Relaxed structures: Fm-3m Au(111) on Fm-3m Na2S(111)

7 cells of Au(111) on 3 of Na2S(111), with [2-31] along [1-21]; the film is strained by +3.1% and +3.1% in the plane and −4.0% along its normal. The learned potential PET-MAD placed the film on the substrate, for up to three pairs of terminations. DFT then relaxed up to 6 Å on each side of the interface, with the rest of the substrate held and the rest of the film rigid, and the same atoms of each slab alone.

The interface (Au35Na30S15), relaxed in r2SCAN+rVV10:
80
Lattice="0 7.9313 0 -6.8687 -3.9656 0 0 0 43.2" pbc="T T F"
Na -6.864 1.322 7.457
Na -2.284 1.322 7.457
Na -4.574 5.288 7.457
S -6.861 -1.32 8.31
S -4.571 2.645 8.31
S -2.282 6.611 8.31
Na -6.858 -3.96 9.287
Na -4.568 0.006 9.287
Na -2.278 3.972 9.287
Na -2.296 -1.325 11.139
Na -4.585 2.64 11.139
Na -0.006 2.64 11.139
S -4.579 0 12.071
S 0 0 12.071
S -2.29 3.966 12.071
Na -4.579 -2.644 13.005
Na -2.29 1.322 13.005
Na 0 5.287 13.005
Na -4.579 0 14.875
Na 0 0 14.875
Na -2.29 3.966 14.875
S -4.579 -2.644 15.809
S -2.29 1.322 15.809
S 0 5.287 15.809
Na -2.29 -1.322 16.744
Na -4.579 2.644 16.744
Na 0 2.644 16.744
Na -4.579 -2.644 18.614
Na -2.29 1.322 18.614
Na 0 5.287 18.614
S 0 2.622 19.547
S -4.597 2.659 19.543
S -2.266 6.621 19.546
Na -4.577 0.004 20.431
Na -6.865 -3.963 20.493
Na -2.288 3.968 20.453
Na -0.015 2.64 22.377
Na -4.569 2.675 22.37
Na -2.269 6.607 22.375
S -4.571 0.014 23.146
S -2.288 3.973 23.193
S -6.856 -3.954 23.514
Na -4.515 -2.537 24.139
Na -6.812 1.235 24.114
Na -2.397 1.334 24.146
Au -6.776 3.997 26.209
Au -5.789 -1.047 26.585
Au -2.886 -0.659 26.595
Au -4.738 1.684 26.58
Au -1.763 2.346 26.704
Au -3.772 4.43 26.702
Au -0.893 5.174 26.738
Au -5.492 -2.83 28.816
Au -1.442 0.505 28.807
Au -4.437 -0.007 28.905
Au -6.364 2.361 28.853
Au -3.446 2.756 28.936
Au -0.479 3.429 28.945
Au -2.523 5.666 28.95
Au -4.088 -1.705 31.158
Au -6.05 0.561 31.158
Au -3.107 1.128 31.158
Au -0.163 1.694 31.158
Au -5.069 3.394 31.158
Au -2.125 3.96 31.158
Au -1.144 6.793 31.158
Au -5.721 -1.139 33.429
Au -2.778 -0.572 33.429
Au -4.74 1.694 33.429
Au -1.796 2.26 33.429
Au -6.703 3.96 33.429
Au -3.759 4.526 33.429
Au -0.815 5.093 33.429
Au -5.397 -2.838 35.745
Au -4.416 -0.005 35.745
Au -1.472 0.561 35.745
Au -6.378 2.261 35.745
Au -3.434 2.827 35.745
Au -0.491 3.394 35.745
Au -2.453 5.66 35.745

The strained slab of Fm-3m Au(111) alone (Au35), relaxed in r2SCAN+rVV10:
35
Lattice="0 7.9313 0 -6.8687 -3.9656 0 0 0 22.4" pbc="T T F"
Au -5.745 -1.124 6.614
Au -2.801 -0.558 6.614
Au -4.763 1.708 6.614
Au -1.82 2.275 6.614
Au -6.726 3.975 6.614
Au -3.782 4.541 6.614
Au -0.838 5.108 6.614
Au -5.419 -2.822 8.925
Au -4.437 0.011 8.925
Au -1.494 0.577 8.925
Au -6.4 2.277 8.925
Au -3.456 2.843 8.925
Au -0.512 3.41 8.925
Au -2.475 5.676 8.925
Au -4.11 -1.686 11.198
Au -6.073 0.58 11.198
Au -3.129 1.146 11.198
Au -0.185 1.713 11.198
Au -5.091 3.412 11.198
Au -2.148 3.979 11.198
Au -1.167 6.812 11.198
Au -5.744 -1.12 13.469
Au -2.8 -0.554 13.469
Au -4.763 1.712 13.469
Au -1.819 2.279 13.469
Au -6.725 3.978 13.469
Au -3.781 4.545 13.469
Au -0.838 5.112 13.469
Au -5.419 -2.819 15.786
Au -4.438 0.013 15.786
Au -1.494 0.58 15.786
Au -6.401 2.279 15.786
Au -3.457 2.846 15.786
Au -0.513 3.412 15.786
Au -2.476 5.678 15.786
